Relaxed surfaces of TaMoTe4 (Pmma)

Miller indices refer to the conventional cell with roughly a = 13.9 Å, b = 3.6 Å, c = 6.3 Å. A slab's termination, or an adsorbate's site, needn't be the most stable one. Unless it was free, the lattice is the bulk crystal's, which may come from another functional.

A (100) slab (2 Mo, 2 Ta and 8 Te atoms), relaxed in r2SCAN+D4:
12
Lattice="3.6224 0 0 0 6.2823 0 0 0 25.5451" pbc="T T F"
Te 0 4.247 7.415
Te 1.811 1.04 7.463
Ta 0 2.191 9.247
Mo 1.811 5.194 9.254
Te 1.811 1.044 11.017
Te 0 4.242 11.077
Te 0 2.041 14.468
Te 1.811 5.238 14.528
Mo 1.811 1.088 16.291
Ta 0 4.092 16.298
Te 0 2.035 18.13
Te 1.811 5.243 18.082

A (211) slab (8 Mo, 8 Ta and 32 Te atoms), relaxed in r2SCAN+D4 with the first 20 atoms held:
48
Lattice="7.2519 0 0 3.6189 15.3391 0 0 0 27.3466" pbc="T T F"
Ta 3.552 8.74 11.247
Mo 7.291 8.714 11.306
Te 5.435 2.671 12.007
Te 1.861 2.707 12.055
Te 7.215 6.212 12.428
Te 3.64 6.248 12.476
Mo 1.785 0.205 13.177
Ta 5.523 0.179 13.236
Te 3.67 13.434 13.427
Te 7.245 13.494 13.421
Te 3.64 9.48 13.925
Te 7.215 9.54 13.92
Ta 8.994 7.456 14.11
Mo 5.481 7.43 14.17
Te 3.626 1.387 14.87
Te 7.303 1.423 14.919
Te 5.405 4.928 15.291
Te 1.83 4.964 15.34
Mo 3.594 14.26 16.04
Ta 7.333 14.234 16.1
Te 7.379 1.418 7.84
Te 3.793 1.23 7.908
Te 3.966 4.918 8.744
Te 7.539 4.941 8.685
Ta 2.054 2.907 9.209
Mo 5.518 2.828 9.253
Te 8.92 7.754 9.402
Te 5.408 7.914 9.418
Te 9.032 10.609 10.416
Te 5.482 10.592 10.535
Ta 7.338 1.114 10.627
Mo 3.655 1.176 10.621
Te 5.525 14.42 10.622
Te 9.106 14.429 10.615
Mo 3.611 6.458 16.726
Ta 7.179 6.521 16.72
Te 9.031 8.545 16.732
Te 5.36 8.554 16.725
Te 5.403 12.382 16.812
Te 9.105 12.365 16.93
Te 5.476 15.06 17.928
Te 9.217 15.22 17.944
Ta 5.211 4.728 18.138
Mo 1.748 4.806 18.093
Te 3.3 2.717 18.603
Te 6.979 2.694 18.661
Te 3.473 6.405 19.439
Te 7.139 6.217 19.507

A (211) slab (12 Mo, 12 Ta and 48 Te atoms), relaxed in r2SCAN+D4 with the first 20 atoms held:
72
Lattice="7.2519 0 0 3.6189 15.3391 0 0 0 33.0734" pbc="T T F"
Ta 8.994 7.456 14.11
Mo 5.481 7.43 14.17
Te 3.626 1.387 14.87
Te 7.303 1.423 14.919
Te 5.405 4.928 15.291
Te 1.83 4.964 15.34
Mo 3.594 14.26 16.04
Ta 7.333 14.234 16.1
Te 9.113 12.15 16.29
Te 5.435 12.21 16.285
Te 9.082 8.196 16.789
Te 5.405 8.256 16.783
Mo 3.672 6.146 17.033
Ta 7.185 6.172 16.974
Te 1.817 0.103 17.734
Te 5.494 0.139 17.782
Te 3.596 3.644 18.155
Te 7.273 3.68 18.203
Mo 9.036 12.976 18.904
Ta 5.523 12.95 18.963
Te 7.407 1.442 7.812
Te 3.829 1.302 7.88
Te 3.939 4.974 8.706
Te 7.519 5 8.757
Mo 5.571 2.904 9.199
Ta 2.05 2.955 9.168
Te 8.843 7.885 9.628
Te 5.307 7.996 9.631
Te 9.141 14.475 10.545
Mo 3.709 1.243 10.608
Ta 7.369 1.174 10.624
Te 5.573 14.484 10.586
Te 5.366 10.552 10.842
Te 8.925 10.556 10.772
Ta 3.469 8.643 11.587
Mo 7.166 8.63 11.625
Te 5.506 2.812 11.932
Te 1.912 2.776 12.022
Te 3.623 6.123 12.507
Te 7.198 6.124 12.485
Mo 1.831 0.205 13.133
Ta 5.544 0.206 13.14
Te 3.69 13.465 13.44
Te 7.285 13.491 13.435
Te 3.626 9.549 14.103
Te 7.208 9.572 14.095
Te 7.31 10.833 18.978
Te 3.64 10.857 18.971
Te 3.576 6.941 19.633
Te 7.233 6.915 19.638
Mo 1.817 4.861 19.94
Ta 5.354 4.861 19.934
Te 3.643 14.283 20.566
Te 7.32 14.282 20.588
Te 1.735 2.291 21.051
Te 5.393 2.254 21.141
Mo 7.351 11.776 21.449
Ta 3.797 11.763 21.487
Te 9.152 9.854 22.232
Te 5.593 9.85 22.302
Ta 3.53 3.893 22.45
Mo 7.19 3.824 22.466
Te 1.693 5.922 22.487
Te 5.377 5.931 22.528
Te 9.211 12.41 23.443
Te 5.675 12.521 23.445
Ta 1.597 2.112 23.905
Mo 5.328 2.163 23.875
Te 3.38 0.067 24.317
Te 6.96 0.093 24.368
Te 7.07 3.765 25.193
Te 3.492 3.625 25.261

A (101) slab (6 Mo, 6 Ta and 24 Te atoms), relaxed in r2SCAN+D4 with the first 8 atoms held:
36
Lattice="3.6224 0 0 0 15.3416 0 0 0 32.9726" pbc="T T F"
Te 0 7.512 14.801
Te 1.811 3.993 15.274
Ta 0 10.016 15.928
Te 1.811 12.101 16.249
Te 1.811 0.762 16.724
Ta 0 2.847 17.044
Te 1.811 8.87 17.699
Te 0 5.352 18.172
Te 0 7.586 7.785
Te 0 4.03 8.751
Mo 1.811 6.063 9.134
Te 1.811 1.01 9.56
Ta 0 7.787 10.544
Te 1.811 9.865 10.527
Te 1.811 13.732 10.67
Ta 0 0.311 11.563
Te 1.811 6.168 11.921
Te 0 2.824 12.466
Mo 1.811 8.762 13.084
Te 0 10.818 13.323
Mo 1.811 1.487 14.076
Te 0 14.727 14.063
Mo 1.811 11.376 18.897
Te 0 13.477 18.909
Te 0 2.045 19.649
Mo 1.811 4.101 19.889
Te 0 10.039 20.506
Te 1.811 6.695 21.051
Ta 0 12.552 21.41
Te 1.811 14.472 22.302
Te 1.811 2.998 22.446
Ta 0 5.076 22.428
Te 1.811 11.853 23.413
Mo 1.811 6.8 23.839
Te 0 8.833 24.222
Te 0 5.277 25.187

A (310) slab (16 Mo, 16 Ta and 64 Te atoms), relaxed in r2SCAN+D4:
96
Lattice="12.5647 0 0 0 17.7199 0 0 0 26.3449" pbc="T T F"
Te 3.489 14.267 6.752
Te 1.986 8.659 7.14
Te 7.074 17.298 7.286
Te 5.482 5.532 7.566
Te 11.527 5.804 7.579
Te 10.332 14.427 7.608
Te 0.183 16.547 7.835
Te 9.183 7.819 7.997
Mo 5.331 15.464 8.154
Ta 3.771 7.268 8.625
Mo 0.798 7.147 8.878
Ta 2.312 15.387 8.949
Te 7.058 13.397 8.971
Ta 8.454 15.794 8.966
Te 2.254 4.788 9.083
Te 0.924 13.043 9.176
Te 8.393 4.382 9.293
Mo 7.231 6.794 9.273
Te 4.148 17.262 9.73
Te 10.481 17.432 9.733
Te 11.525 8.732 9.851
Te 5.467 8.737 10.03
Mo 11.665 14.873 10.07
Ta 10.334 6.144 10.161
Mo 5.308 14.876 10.547
Te 11.64 3.672 10.579
Te 10.357 12.466 10.58
Te 5.403 3.189 10.658
Ta 4.477 5.692 10.708
Te 4.2 12.383 10.747
Te 2.28 7.517 11.184
Te 1.061 16.298 11.298
Te 7.331 16.515 11.436
Te 8.373 7.435 11.607
Ta 8.148 13.89 11.595
Mo 1.28 5.004 11.661
Ta 2.005 13.755 11.695
Mo 7.356 4.884 11.809
Te 2.16 2.46 12.018
Te 8.462 2.386 12.146
Te 1.008 11.183 12.119
Te 7.237 11.309 12.097
Te 10.475 15.165 12.583
Te 11.637 6.404 12.656
Te 4.085 15.21 12.966
Ta 4.277 3.85 13.142
Te 5.377 6.422 13.113
Mo 11.514 12.661 13.093
Te 11.659 1.275 13.231
Ta 10.559 3.846 13.203
Mo 5.232 12.756 13.252
Te 10.368 10.206 13.379
Te 5.355 1.292 13.689
Te 4.192 10.252 13.762
Te 2.18 5.311 14.199
Te 0.955 14.107 14.248
Te 7.29 14.233 14.226
Te 8.443 5.236 14.327
Mo 1.073 2.813 14.535
Te 2.091 0.261 14.738
Mo 7.562 2.693 14.684
Ta 1.866 11.526 14.75
Ta 8.287 11.661 14.65
Te 1.048 8.901 14.909
Te 7.343 9.118 15.046
Te 8.562 0.18 15.161
Ta 10.76 2.005 15.637
Te 10.482 13.033 15.598
Te 11.685 4.507 15.687
Te 5.358 4.025 15.766
Mo 11.59 10.54 15.797
Te 4.074 12.95 15.765
Ta 4.052 1.552 16.184
Mo 5.383 10.544 16.275
Te 11.749 16.679 16.315
Te 5.242 16.685 16.494
Te 4.199 7.985 16.612
Te 10.43 8.154 16.615
Mo 0.948 0.902 17.072
Te 2.111 3.315 17.052
Te 7.206 12.373 17.169
Te 8.536 2.908 17.262
Ta 2.172 9.622 17.379
Ta 8.594 10.029 17.396
Te 0.776 12.019 17.374
Mo 7.081 0.55 17.467
Ta 10.054 0.428 17.72
Mo 11.614 9.952 18.191
Te 2.9 17.598 18.348
Te 6.465 8.87 18.51
Te 4.05 10.989 18.737
Te 5.245 1.893 18.766
Te 11.764 2.164 18.779
Te 0.791 8.118 19.059
Te 8.268 16.757 19.205
Te 9.771 11.149 19.593

A (210) slab (16 Mo, 16 Ta and 64 Te atoms), relaxed in r2SCAN+D4 with the first 28 atoms held:
96
Lattice="12.5647 0 0 0 15.7602 0 0 0 27.768" pbc="T T F"
Ta 4.1 5.992 12.275
Ta 10.383 5.992 12.275
Ta 2.182 13.872 12.275
Ta 8.464 13.872 12.275
Te 5.246 3.587 13.07
Te 11.528 3.587 13.07
Te 2.046 7.611 13.114
Te 8.328 7.611 13.114
Te 1.036 11.467 13.07
Te 7.319 11.467 13.07
Te 4.237 15.491 13.114
Te 10.519 15.491 13.114
Mo 1.089 5.159 13.884
Mo 7.372 5.159 13.884
Mo 5.193 13.039 13.884
Mo 11.475 13.039 13.884
Te 2.046 2.707 14.654
Te 8.328 2.707 14.654
Te 5.246 6.732 14.698
Te 11.528 6.732 14.698
Te 4.237 10.587 14.654
Te 10.519 10.587 14.654
Te 1.036 14.612 14.698
Te 7.319 14.612 14.698
Ta 4.1 4.327 15.492
Ta 10.383 4.327 15.492
Ta 2.182 12.207 15.492
Ta 8.464 12.207 15.492
Te 2.876 5.986 7.058
Te 3.406 13.866 7.058
Te 7.24 0.774 7.283
Te 11.607 8.655 7.283
Te 0.262 0.41 8.112
Te 8.331 5.892 8.128
Te 6.021 8.29 8.112
Te 10.516 13.772 8.128
Mo 0.879 7.016 8.401
Mo 5.403 14.896 8.401
Ta 10.206 7.437 9.145
Ta 8.641 15.317 9.145
Ta 3.836 7.233 9.275
Ta 2.447 15.113 9.275
Te 4.336 1.258 9.698
Te 11.667 5.159 9.681
Te 1.946 9.138 9.698
Te 7.18 13.039 9.681
Te 10.582 1.384 9.815
Te 8.265 9.264 9.815
Te 5.259 4.986 9.921
Te 1.023 12.866 9.921
Mo 7.224 6.802 10.627
Mo 11.623 14.682 10.627
Mo 1.03 6.788 10.804
Mo 5.253 14.668 10.804
Te 2.05 4.358 11.44
Te 8.327 4.404 11.417
Te 4.232 12.238 11.44
Te 10.52 12.284 11.417
Te 1.125 0.526 11.515
Te 7.421 0.552 11.469
Te 5.157 8.406 11.515
Te 11.426 8.432 11.469
Te 5.143 1.887 16.299
Te 11.44 1.912 16.253
Te 8.332 5.961 16.328
Te 1.139 9.767 16.299
Te 7.407 9.792 16.253
Te 10.515 13.841 16.328
Te 2.045 5.915 16.351
Te 4.237 13.795 16.351
Mo 7.312 3.531 16.964
Mo 11.535 11.411 16.964
Mo 0.941 3.517 17.141
Mo 5.341 11.397 17.141
Te 11.541 5.333 17.847
Te 7.306 13.213 17.847
Te 1.983 1.054 17.953
Te 4.3 8.934 17.953
Te 8.228 1.181 18.07
Te 5.385 5.16 18.087
Te 10.619 9.061 18.07
Te 0.898 13.04 18.087
Ta 10.118 3.086 18.493
Ta 8.729 10.966 18.493
Ta 3.924 2.882 18.623
Ta 2.358 10.762 18.623
Mo 7.161 3.303 19.367
Mo 11.686 11.183 19.367
Te 2.048 4.427 19.64
Te 4.234 12.307 19.64
Te 12.303 2.029 19.656
Te 6.544 9.909 19.656
Te 5.325 1.664 20.485
Te 0.958 9.544 20.485
Te 9.158 4.333 20.71
Te 9.689 12.213 20.71

A (112) slab (16 Mo, 16 Ta and 64 Te atoms), relaxed in r2SCAN+D4 with the first 22 atoms held:
96
Lattice="9.5894 0 0 2.7368 14.196 0 0 0 34.0712" pbc="T T F"
Mo 7.577 8.427 14.922
Te 1.418 3.126 15.232
Te 3.447 6.553 15.383
Ta 6.924 1.191 15.736
Te 7.542 13.587 15.757
Ta 10.918 8.245 15.995
Te 3.447 10.044 15.975
Te 4.805 2.883 16.349
Te 6.835 6.31 16.5
Mo 0.676 1.009 16.809
Te 11.007 13.329 16.962
Te 6.835 9.905 17.109
Mo 4.84 8.03 17.262
Te 8.27 2.729 17.572
Te 10.3 6.156 17.722
Ta 4.188 0.794 18.076
Te 4.805 13.19 18.096
Ta 8.181 7.848 18.335
Te 10.3 9.647 18.315
Te 2.069 2.486 18.688
Te 4.098 5.913 18.839
Mo 7.529 0.612 19.149
Te 9.693 1.621 7.542
Te 1.939 7.649 7.982
Te 9.291 4.251 8.132
Te 3.205 0.573 8.743
Te 11.785 11.509 8.747
Te 3.864 4.66 8.975
Mo 1.914 2.892 9.166
Te 5.398 7.991 9.303
Ta 10.316 9.424 9.457
Te 5.533 10.692 9.735
Te 6.779 0.47 9.839
Mo 8.844 2.241 10.072
Ta 4.759 2.327 10.172
Mo 3.13 9.286 10.345
Te 8.903 7.286 10.595
Te 6.926 3.988 10.74
Te 3.045 13.997 11.085
Ta 2.291 1.565 11.325
Te 8.902 10.986 11.272
Ta 6.978 9.018 11.48
Te 0.792 3.837 11.637
Te 2.74 7.099 11.846
Te 4.346 0.005 12.304
Mo 6.474 1.803 12.32
Mo 10.32 8.876 12.438
Te 2.753 10.725 12.539
Te 4.15 3.361 12.764
Te 6.214 6.905 13.058
Ta 9.655 1.596 13.349
Te 10.352 13.884 13.52
Ta 4.125 8.637 13.676
Te 6.215 10.484 13.671
Te 7.649 3.369 14.148
Te 9.597 6.757 14.102
Mo 3.391 1.381 14.514
Te 4.145 13.735 14.621
Te 9.587 10.285 14.729
Te 8.255 12.949 19.342
Te 4.108 9.499 19.45
Mo 2.125 7.658 19.557
Te 7.456 5.67 19.924
Te 5.509 2.281 19.969
Ta 1.391 0.402 20.396
Te 11.627 12.751 20.401
Te 7.49 9.35 20.551
Ta 5.451 7.443 20.722
Te 8.891 2.133 21.013
Te 1.366 5.677 21.307
Te 5.5 12.509 21.532
Mo 4.786 0.163 21.633
Mo 8.632 7.235 21.751
Te 10.759 9.034 21.767
Te 2.776 1.939 22.225
Te 4.724 5.202 22.434
Ta 8.127 0.02 22.591
Ta 3.225 7.474 22.746
Te 8.94 12.248 22.799
Te 5.208 9.237 22.986
Te 8.179 5.051 23.332
Te 6.202 1.753 23.477
Mo 5.123 13.948 23.726
Ta 10.347 6.712 23.9
Mo 6.262 6.798 23.999
Te 8.326 8.569 24.232
Te 2.72 12.543 24.336
Ta 7.527 13.811 24.614
Te 9.708 1.047 24.768
Mo 3.602 6.147 24.905
Te 1.652 4.378 25.096
Te 2.311 8.465 25.329
Te 6.058 11.726 25.324
Te 5.814 4.788 25.939
Te 3.577 1.39 26.089
Te 5.412 7.418 26.529

A (213) slab (18 Mo, 18 Ta and 72 Te atoms), relaxed in r2SCAN+D4:
108
Lattice="12.5525 0 0 6.2722 14.4583 0 0 0 30.8429" pbc="T T F"
Te 8.169 9.851 6.753
Te 13.116 9.631 7.568
Mo 10.568 9.524 7.879
Te 2.922 2.29 8.097
Te 9.333 2.207 8.227
Ta 5.941 9.412 8.316
Te 4.234 7.341 8.589
Te 5.37 0.126 8.74
Te 11.615 0.283 8.851
Te 10.166 7.225 8.917
Te 16.795 11.104 9.549
Te 5.39 3.769 9.597
Mo 8.031 9.098 9.598
Mo 0.963 1.921 9.654
Te 11.611 3.71 9.721
Ta 14.822 9.065 9.703
Ta 7.222 1.791 9.836
Te 10.207 11.047 9.883
Te 13.532 6.829 10.426
Te 8.34 14.097 10.632
Te 14.743 14.011 10.715
Ta 4.03 1.569 10.825
Te 7.181 6.912 10.769
Ta 11.531 8.737 10.945
Mo 10.295 1.563 10.97
Mo 5.138 8.752 10.967
Te 13.524 10.675 11.404
Te 2.135 3.4 11.601
Te 8.426 3.415 11.666
Te 7.184 10.482 11.662
Te 10.483 6.549 12.325
Te 4.126 6.602 12.322
Te 11.476 13.949 12.327
Te 17.776 13.879 12.333
Mo 14.581 8.349 12.546
Ta 1.141 1.105 12.818
Mo 7.43 1.092 12.759
Ta 8.399 8.272 12.923
Te 5.215 2.723 13.124
Te 11.505 2.821 13.185
Te 16.665 10.027 13.167
Te 10.487 10.066 13.192
Te 13.598 6.204 14.03
Te 14.639 13.351 14.133
Te 7.341 6.055 14.175
Te 8.363 13.362 14.184
Ta 5.287 7.888 14.504
Mo 11.477 7.885 14.459
Mo 4.144 0.648 14.598
Ta 10.433 0.666 14.551
Te 13.602 9.567 14.859
Te 8.355 2.41 15.004
Te 2.099 2.394 15.058
Te 7.352 9.658 15.069
Te 4.222 5.683 15.839
Te 10.478 5.699 15.785
Te 11.497 12.893 15.774
Te 17.8 12.984 15.983
Mo 8.433 7.445 16.245
Ta 7.29 0.205 16.338
Ta 14.696 7.427 16.292
Mo 1.099 0.208 16.384
Te 5.236 2.038 16.668
Te 4.21 9.201 16.71
Te 10.486 9.189 16.658
Te 11.531 1.889 16.813
Te 13.625 5.272 17.658
Te 7.362 5.37 17.719
Te 8.362 12.486 17.65
Te 14.736 12.524 17.676
Ta 10.45 14.279 17.919
Ta 11.436 6.988 18.025
Mo 5.147 7.001 18.084
Mo 16.82 14.203 18.297
Te 2.094 1.544 18.518
Te 8.451 1.491 18.521
Te 7.373 8.602 18.516
Te 13.626 8.672 18.509
Te 4.15 4.678 19.177
Te 10.442 4.693 19.242
Te 11.665 12.07 19.181
Te 5.325 11.876 19.439
Mo 14.835 6.53 19.873
Ta 7.318 13.814 19.898
Mo 13.711 13.799 19.875
Ta 8.547 6.524 20.018
Te 5.395 1.181 20.074
Te 4.106 8.54 20.128
Te 10.51 8.454 20.211
Te 11.597 1.264 20.417
Ta 5.355 6.302 21.007
Te 8.642 11.504 20.96
Te 13.518 4.383 21.122
Ta 16.579 13.486 21.14
Te 7.187 4.324 21.246
Mo 11.614 6.172 21.189
Mo 10.818 13.454 21.245
Te 14.606 11.447 21.294
Te 2.411 0.868 21.926
Te 13.515 7.81 21.992
Te 7.207 7.967 22.103
Te 8.343 0.752 22.254
Ta 12.908 13.139 22.527
Te 3.244 5.886 22.616
Te 9.655 5.802 22.746
Mo 8.281 13.028 22.963
Te 5.733 12.92 23.275
Te 10.68 12.7 24.09
